Relaxed crystal structures

CaZrF6 (Fm-3m), relaxed in SCAN:
{"group": "Fm-3m", "cell": {"a": 8.51}, "sites": [["Ca", "4a", 0, 0, 0], ["Zr", "4b", 0.5, 0.5, 0.5], ["F", "24e", 0.2635, 0, 0]]}

SrTiF6 (R-3), relaxed in r2SCAN:
{"group": "R-3", "cell": {"a": 5.597, "c": 15.026}, "sites": [["Sr", "3a", 0, 0, 0], ["Ti", "3b", 0, 0, 0.5], ["F", "18f", 0.3081, 0.3825, 0.0944]]}

SrTiF6 (I4/m), relaxed in r2SCAN:
{"group": "I4/m", "cell": {"a": 6.004, "c": 8.572}, "sites": [["Sr", "2a", 0, 0, 0], ["Ti", "2b", 0, 0, 0.5], ["F", "4e", 0, 0, 0.2817], ["F", "8h", 0.3176, 0.2473, 0]]}

SrTiF6 (P2/c), relaxed in r2SCAN:
{"group": "P2/c", "cell": {"a": 4.98, "b": 4.973, "c": 9.051, "beta": 91.8}, "sites": [["Ti", "2a", 0, 0, 0], ["Sr", "2f", 0.5, 0.4893, 0.25], ["F", "4g", 0.27, 0.2696, 0.0011], ["F", "4g", 0.1945, 0.8149, 0.1469], ["F", "4g", 0.8147, 0.1957, 0.139]]}
